Relaxed crystal structures

MgCd3(CO3)4 (R-3), relaxed in r2SCAN:
{"group": "R-3", "cell": {"a": 4.859, "c": 31.953}, "sites": [["Mg", "3a", 0, 0, 0], ["Cd", "3b", 0, 0, 0.5], ["Cd", "6c", 0, 0, 0.2545], ["C", "6c", 0, 0, 0.1233], ["C", "6c", 0, 0, 0.3709], ["O", "18f", 0.0045, 0.2666, 0.8767], ["O", "18f", 0.0333, 0.7535, 0.6289]]}

SrMg(CO3)2 (R32), relaxed in r2SCAN:
{"group": "R32", "cell": {"a": 4.904, "c": 16.655}, "sites": [["Sr", "3a", 0, 0, 0], ["Mg", "3b", 0, 0, 0.5], ["C", "6c", 0, 0, 0.2426], ["O", "18f", 0.2105, 0.9176, 0.2443]]}

BeCO3 (Pma2), relaxed in r2SCAN:
{"group": "Pma2", "cell": {"a": 11.078, "b": 4.292, "c": 4.293}, "sites": [["Be", "4d", 0.123, 0.8949, 0.8984], ["C", "2a", 0, 0, 0.3979], ["C", "2c", 0.25, 0.3977, 0.9628], ["O", "2a", 0, 0, 0.0902], ["O", "2c", 0.25, 0.0903, 0.9713], ["O", "4d", 0.0984, 0.9406, 0.5322], ["O", "4d", 0.1488, 0.5326, 0.9594]]}
